Relaxed crystal structures

MgSc4N4 (I4/m), relaxed in r2SCAN:
{"group": "I4/m", "cell": {"a": 7.149, "c": 4.467}, "sites": [["Sc", "8h", 0.1868, 0.3879, 0], ["Mg", "2a", 0, 0, 0], ["N", "8h", 0.1054, 0.6941, 0]]}

CaY4N4 (I4/m), relaxed in r2SCAN:
{"group": "I4/m", "cell": {"a": 7.863, "c": 4.896}, "sites": [["Y", "8h", 0.1843, 0.387, 0], ["Ca", "2a", 0, 0, 0], ["N", "8h", 0.1063, 0.6894, 0]]}

CaY4N4 (R3m), relaxed in r2SCAN:
{"group": "R3m", "cell": {"a": 3.486, "c": 43.784}, "sites": [["Ca", "3a", 0, 0, 0], ["Y", "3a", 0, 0, 0.3946], ["Y", "3a", 0, 0, 0.7921], ["Y", "3a", 0, 0, 0.1892], ["Y", "3a", 0, 0, 0.5862], ["N", "3a", 0, 0, 0.6974], ["N", "3a", 0, 0, 0.0953], ["N", "3a", 0, 0, 0.4934], ["N", "3a", 0, 0, 0.8921]]}

CaY4N4 (P21/m), relaxed in r2SCAN:
{"group": "P2_1/m", "cell": {"a": 6.048, "b": 3.482, "c": 14.474, "beta": 96.82}, "sites": [["Ca", "2e", 0.2204, 0.25, -0.01], ["Y", "2e", 0.6813, 0.25, 0.213], ["Y", "2e", 0.1557, 0.75, 0.206], ["Y", "2e", 0.0601, 0.25, 0.4049], ["Y", "2e", 0.5518, 0.75, 0.4021], ["N", "2e", 0.9631, 0.25, 0.1115], ["N", "2e", 0.3622, 0.25, 0.3019], ["N", "2e", 0.8584, 0.75, 0.3007], ["N", "2e", 0.7515, 0.25, 0.5005]]}

CaY4N4 (P2/m), relaxed in r2SCAN:
{"group": "P2/m", "cell": {"a": 12.091, "b": 3.478, "c": 14.507, "beta": 97.77}, "sites": [["Ca", "2m", 0.8432, 0, 0.0894], ["Ca", "2n", 0.0969, 0.5, 0.0861], ["Y", "2m", 0.3589, 0, 0.0945], ["Y", "2n", 0.6044, 0.5, 0.102], ["Y", "2m", 0.5493, 0, 0.2993], ["Y", "2n", 0.7916, 0.5, 0.303], ["Y", "2m", 0.0559, 0, 0.3164], ["Y", "2n", 0.3114, 0.5, 0.3096], ["Y", "1f", 0, 0.5, 0.5], ["Y", "1h", 0.5, 0.5, 0.5], ["Y", "2m", 0.253, 0, 0.5036], ["N", "1a", 0, 0, 0], ["N", "2n", 0.2636, 0.5, 0.004], ["N", "1d", 0.5, 0, 0], ["N", "2m", 0.6981, 0, 0.2041], ["N", "2n", 0.4473, 0.5, 0.2032], ["N", "2m", 0.3986, 0, 0.4004], ["N", "2n", 0.6513, 0.5, 0.3996], ["N", "2m", 0.9034, 0, 0.3979], ["N", "2n", 0.1497, 0.5, 0.4016]]}

CaHo4N4 (P2/m), relaxed in r2SCAN:
{"group": "P2/m", "cell": {"a": 11.997, "b": 3.448, "c": 14.391, "beta": 97.83}, "sites": [["Ca", "2m", 0.844, 0, 0.0906], ["Ca", "2n", 0.0976, 0.5, 0.0874], ["Ho", "2m", 0.3594, 0, 0.0941], ["Ho", "2n", 0.6044, 0.5, 0.1023], ["Ho", "2m", 0.5492, 0, 0.2993], ["Ho", "2n", 0.7914, 0.5, 0.3035], ["Ho", "2m", 0.0556, 0, 0.3168], ["Ho", "2n", 0.3116, 0.5, 0.3096], ["Ho", "1f", 0, 0.5, 0.5], ["Ho", "1h", 0.5, 0.5, 0.5], ["Ho", "2m", 0.2531, 0, 0.5034], ["N", "1a", 0, 0, 0], ["N", "2n", 0.2651, 0.5, 0.004], ["N", "1d", 0.5, 0, 0], ["N", "2m", 0.6972, 0, 0.2047], ["N", "2n", 0.4475, 0.5, 0.2036], ["N", "2m", 0.3984, 0, 0.4005], ["N", "2n", 0.6513, 0.5, 0.3998], ["N", "2m", 0.9033, 0, 0.3983], ["N", "2n", 0.1495, 0.5, 0.4017]]}

CaTh4N4 (P2/m), relaxed in r2SCAN:
{"group": "P2/m", "cell": {"a": 12.601, "b": 3.636, "c": 15.187, "beta": 97.17}, "sites": [["Ca", "2m", 0.8463, 0, 0.0865], ["Ca", "2n", 0.0904, 0.5, 0.0833], ["Th", "2m", 0.3532, 0, 0.1007], ["Th", "2n", 0.603, 0.5, 0.1008], ["Th", "2m", 0.549, 0, 0.2992], ["Th", "2n", 0.8004, 0.5, 0.299], ["Th", "2m", 0.0578, 0, 0.3099], ["Th", "2n", 0.3059, 0.5, 0.3078], ["Th", "1f", 0, 0.5, 0.5], ["Th", "1h", 0.5, 0.5, 0.5], ["Th", "2m", 0.2494, 0, 0.5031], ["N", "1a", 0, 0, 0], ["N", "2n", 0.2621, 0.5, 0.0051], ["N", "1d", 0.5, 0, 0], ["N", "2m", 0.7008, 0, 0.1976], ["N", "2n", 0.4487, 0.5, 0.1985], ["N", "2m", 0.403, 0, 0.4049], ["N", "2n", 0.6526, 0.5, 0.3973], ["N", "2m", 0.902, 0, 0.3975], ["N", "2n", 0.1514, 0.5, 0.4029]]}

CaTh4N4 (I4/m), relaxed in r2SCAN:
{"group": "I4/m", "cell": {"a": 8.198, "c": 5.143}, "sites": [["Th", "8h", 0.1897, 0.3898, 0], ["Ca", "2a", 0, 0, 0], ["N", "8h", 0.1037, 0.6965, 0]]}

CaY4N4 (P2/m), relaxed in PBEsol:
{"group": "P2/m", "cell": {"a": 11.997, "b": 3.447, "c": 14.378, "beta": 97.68}, "sites": [["Ca", "2m", 0.8429, 0, 0.0896], ["Ca", "2n", 0.0969, 0.5, 0.0869], ["Y", "2m", 0.3585, 0, 0.095], ["Y", "2n", 0.6037, 0.5, 0.1019], ["Y", "2m", 0.55, 0, 0.2995], ["Y", "2n", 0.7921, 0.5, 0.3027], ["Y", "2m", 0.0555, 0, 0.3161], ["Y", "2n", 0.3121, 0.5, 0.3096], ["Y", "1f", 0, 0.5, 0.5], ["Y", "1h", 0.5, 0.5, 0.5], ["Y", "2m", 0.2529, 0, 0.5036], ["N", "1a", 0, 0, 0], ["N", "2n", 0.2634, 0.5, 0.0043], ["N", "1d", 0.5, 0, 0], ["N", "2m", 0.6983, 0, 0.2041], ["N", "2n", 0.4475, 0.5, 0.2032], ["N", "2m", 0.3987, 0, 0.4003], ["N", "2n", 0.6517, 0.5, 0.3997], ["N", "2m", 0.9038, 0, 0.398], ["N", "2n", 0.1493, 0.5, 0.4002]]}
